Relaxed structures: Pnnm OsAs2(101) on Fd-3m Ge(100)

2 cells of OsAs2(101) on 5 of Ge(100), with [11-1] along [01-3]; the film is strained by +2.1% and +2.0% in the plane and −0.7% along its normal. The learned potential PET-MAD placed the film on the substrate, for up to three pairs of terminations. DFT then relaxed up to 6 Å on each side of the interface, with the rest of the substrate held and the rest of the film rigid, and the same atoms of each slab alone.

The interface (72 As, 80 Ge, 10 H and 36 Os atoms), relaxed in r2SCAN+rVV10:
198
Lattice="4.0008 8.0016 0 -8.0016 4.0008 0 0 0 60.48" pbc="T T F"
H -2.807 2.016 7.331
H -1.188 2.007 7.336
H -6.807 6.016 7.331
H -5.189 6.008 7.336
H -2.807 6.016 7.331
H -1.188 6.008 7.336
H 1.194 6.016 7.331
H 2.812 6.008 7.336
H -2.807 10.017 7.331
H -1.188 10.009 7.336
Ge -3.996 2.009 8.275
Ge 0.005 2.009 8.275
Ge -3.996 6.01 8.275
Ge 0.005 6.01 8.275
Ge -3.996 10.011 8.275
Ge 0.003 0.008 9.652
Ge -3.997 4.009 9.652
Ge 0.003 4.009 9.652
Ge -3.997 8.01 9.652
Ge 0.003 8.01 9.652
Ge -5.998 4.005 11.062
Ge -1.997 4.005 11.062
Ge 2.004 4.005 11.062
Ge -1.997 8.006 11.062
Ge 2.004 8.006 11.062
Ge -1.999 2.005 12.482
Ge -6 6.005 12.482
Ge -1.999 6.005 12.482
Ge 2.001 6.005 12.482
Ge -2 10.006 12.482
Ge -4.001 2 13.899
Ge 0 2 13.899
Ge -4.001 6.001 13.899
Ge 0 6.001 13.899
Ge -4.001 10.002 13.899
Ge 0 0 15.314
Ge -4.001 4.001 15.314
Ge 0 4.001 15.314
Ge -4.001 8.002 15.314
Ge 0 8.002 15.314
Ge -6.001 4.001 16.728
Ge -2 4.001 16.728
Ge 2 4.001 16.728
Ge -2 8.002 16.728
Ge 2 8.002 16.728
Ge -2 2 18.143
Ge -6.001 6.001 18.143
Ge -2 6.001 18.143
Ge 2 6.001 18.143
Ge -2 10.002 18.143
Ge -4.001 2 19.557
Ge 0 2 19.557
Ge -4.001 6.001 19.557
Ge 0 6.001 19.557
Ge -4.001 10.002 19.557
Ge 0 0 20.972
Ge -4.001 4.001 20.972
Ge 0 4.001 20.972
Ge -4.001 8.002 20.972
Ge 0 8.002 20.972
Ge -6.001 4.001 22.386
Ge -2 4.001 22.386
Ge 2 4.001 22.386
Ge -2 8.002 22.386
Ge 2 8.002 22.386
Ge -2 2 23.801
Ge -6.001 6.001 23.801
Ge -2 6.001 23.801
Ge 2 6.001 23.801
Ge -2 10.002 23.801
Ge 0.028 2.022 25.214
Ge -4.027 5.941 25.219
Ge -4.012 10.042 25.199
Ge 0.002 9.968 25.17
Ge 0.027 5.997 25.28
Ge -4.088 7.998 26.532
Ge -4.054 3.887 26.646
Ge -7.897 4.049 26.639
Ge 0.104 3.966 26.72
Ge 0.041 8.056 26.667
Ge -2.097 8.146 27.87
Ge -1.989 3.999 27.97
Ge 2.11 8.084 28.029
Ge -6.002 3.761 28.248
Ge -5.883 7.949 28.251
Ge -2.406 6.09 29.107
Ge -4.91 5.767 29.402
Ge -1.715 2.108 29.474
Ge 2.279 6.16 29.519
Ge -3.036 9.755 29.533
As -1.419 6.746 31.262
As 1.073 9.133 31.359
As -7.364 4.829 31.547
As -4.833 7.264 31.578
Os -0.899 2.622 31.839
Os 1.127 6.692 31.775
Os -2.889 8.75 31.835
Os -4.949 4.833 31.852
As 0.913 4.253 32.056
As -2.486 4.614 32.125
As -1.025 10.307 32.063
As -4.465 10.612 32.192
As 0.034 7.261 33.925
As -1.452 1.655 33.98
As -5.982 5.295 34.027
As -3.422 7.646 34.01
Os 0.509 3.216 34.414
Os -3.492 5.19 34.4
Os 2.503 7.196 34.402
Os -1.479 9.199 34.373
As -3.569 2.738 34.805
As -1.021 5.132 34.802
As -5.569 8.737 34.814
As -3.024 11.117 34.829
As -0.001 2.136 36.574
As -4.532 5.754 36.578
As 1.47 7.755 36.578
As -2.001 8.138 36.574
Os -2.053 5.682 37.015
Os -6.053 7.683 37.014
Os -0.052 9.683 37.014
Os -4.053 11.683 37.015
As -5.57 3.623 37.449
As 0.431 5.624 37.449
As -2.111 3.23 37.451
As -4.111 9.231 37.451
As -3.101 6.231 39.202
As -6.572 6.614 39.198
As 2.9 8.232 39.202
As -0.57 8.614 39.198
Os -2.622 2.159 39.637
Os -6.623 4.159 39.638
Os -0.622 6.159 39.638
Os -4.622 8.16 39.637
As -0.68 3.707 40.075
As -4.139 4.1 40.073
As 1.862 6.101 40.073
As -2.681 9.708 40.075
As 0.33 0.707 41.825
As -1.67 6.708 41.825
As -5.141 7.091 41.821
As 0.86 9.091 41.821
Os -1.191 2.636 42.261
Os -5.193 4.635 42.262
Os 0.808 6.636 42.262
Os -3.192 8.637 42.261
As 0.751 4.184 42.698
As -2.708 4.577 42.696
As -1.25 10.185 42.698
As -4.709 10.579 42.696
As -1.71 1.567 44.445
As -6.241 5.185 44.449
As -0.24 7.185 44.449
As -3.71 7.568 44.445
Os 0.239 3.112 44.884
Os -3.762 5.112 44.885
Os 2.239 7.113 44.885
Os -1.761 9.114 44.884
As -3.82 2.66 45.322
As 2.181 4.661 45.322
As -1.278 5.054 45.32
As -3.278 11.055 45.32
As -0.279 2.043 47.068
As -4.81 5.662 47.072
As 1.191 7.662 47.072
As -2.28 8.045 47.068
Os 1.67 3.589 47.508
Os -2.332 5.589 47.509
Os 3.67 7.589 47.509
Os -0.33 9.591 47.508
As -2.389 3.137 47.945
As -5.848 3.531 47.943
As 0.153 5.531 47.943
As -4.39 9.138 47.945
As 1.21 2.533 49.714
As -3.333 6.168 49.715
As 2.669 8.168 49.715
As -0.79 8.535 49.714
Os -2.863 2.066 50.131
Os -6.874 4.093 50.13
Os -0.873 6.094 50.13
Os -4.864 8.067 50.131
As -0.917 3.62 50.538
As -4.383 4.021 50.538
As 1.619 6.022 50.538
As -2.918 9.621 50.538
As 0.168 0.678 52.538
As -1.832 6.68 52.538
As -5.285 7.031 52.535
As 0.717 9.031 52.535
Os -1.407 2.671 52.655
Os -5.346 4.49 52.653
Os 0.655 6.49 52.653
Os -3.407 8.672 52.655
As 0.494 4.133 53.101
As -2.95 4.461 53.098
As 3.051 6.461 53.098
As -1.506 10.134 53.101

The strained slab of Pnnm OsAs2(101) alone (72 As and 36 Os atoms), relaxed in r2SCAN+rVV10:
108
Lattice="4.0008 8.0016 0 -8.0016 4.0008 0 0 0 35.84" pbc="T T F"
As -7.383 4.795 7.097
As -1.383 6.795 7.098
As -4.824 7.112 7.097
As 1.178 9.114 7.097
Os -0.911 2.581 7.545
Os -4.973 4.766 7.545
Os 1.027 6.767 7.545
Os -2.913 8.582 7.545
As 0.948 4.225 7.7
As -2.5 4.567 7.7
As -1.053 10.225 7.7
As -4.501 10.569 7.7
As -1.361 1.618 9.665
As -5.91 5.266 9.667
As 0.091 7.267 9.667
As -3.362 7.619 9.666
Os 0.595 3.205 10.057
Os -3.393 5.169 10.057
Os 2.608 7.17 10.056
Os -1.406 9.207 10.057
As -3.498 2.724 10.473
As -0.954 5.1 10.473
As -5.498 8.726 10.473
As -2.955 11.102 10.473
As 0.076 2.117 12.236
As -4.455 5.735 12.239
As 1.546 7.735 12.239
As -1.925 8.118 12.236
Os -1.977 5.662 12.676
Os -5.976 7.663 12.675
Os 0.025 9.664 12.675
Os -3.977 11.664 12.676
As -2.034 3.21 13.112
As -5.493 3.604 13.111
As 0.508 5.604 13.111
As -4.035 9.211 13.112
As -3.025 6.211 14.863
As -6.495 6.594 14.859
As 2.977 8.212 14.863
As -0.494 8.595 14.859
Os -2.546 2.139 15.299
Os -6.547 4.139 15.299
Os -0.546 6.139 15.299
Os -4.546 8.14 15.299
As -0.604 3.687 15.736
As -4.063 4.081 15.734
As 1.938 6.081 15.734
As -2.604 9.688 15.736
As -7.595 4.688 17.486
As -1.594 6.688 17.486
As -5.064 7.071 17.483
As 0.937 9.072 17.483
Os -1.115 2.616 17.922
Os -5.116 4.616 17.923
Os 0.885 6.616 17.923
Os -3.115 8.617 17.922
As 0.827 4.164 18.359
As -2.632 4.558 18.358
As -1.173 10.165 18.359
As -4.632 10.559 18.358
As -1.633 1.547 20.106
As -6.164 5.165 20.11
As -0.163 7.165 20.11
As -3.634 7.548 20.106
Os 0.316 3.093 20.546
Os -3.686 5.093 20.546
Os 2.315 7.093 20.546
Os -1.685 9.094 20.546
As -3.744 2.64 20.983
As 2.258 4.641 20.983
As -1.201 5.034 20.981
As -3.202 11.036 20.981
As -0.203 2.024 22.729
As -4.734 5.642 22.733
As 1.268 7.642 22.733
As -2.203 8.025 22.729
Os 1.747 3.57 23.169
Os -2.255 5.569 23.17
Os 3.746 7.57 23.17
Os -0.254 9.571 23.169
As -2.313 3.117 23.606
As -5.772 3.511 23.605
As 0.229 5.511 23.605
As -4.313 9.119 23.606
As -3.256 6.148 25.377
As -6.715 6.514 25.375
As 2.745 8.148 25.377
As -0.714 8.515 25.375
Os -2.787 2.046 25.792
Os -6.798 4.074 25.791
Os -0.797 6.074 25.791
Os -4.787 8.047 25.792
As -0.841 3.6 26.199
As -4.306 4.002 26.2
As 1.695 6.002 26.2
As -2.841 9.602 26.199
As 0.245 0.659 28.199
As -1.756 6.66 28.199
As -5.208 7.011 28.197
As 0.793 9.011 28.197
Os -1.331 2.651 28.316
Os -5.27 4.47 28.314
Os 0.731 6.471 28.314
Os -3.331 8.652 28.316
As 0.571 4.114 28.762
As -2.874 4.441 28.759
As 3.128 6.441 28.759
As -1.43 10.115 28.762
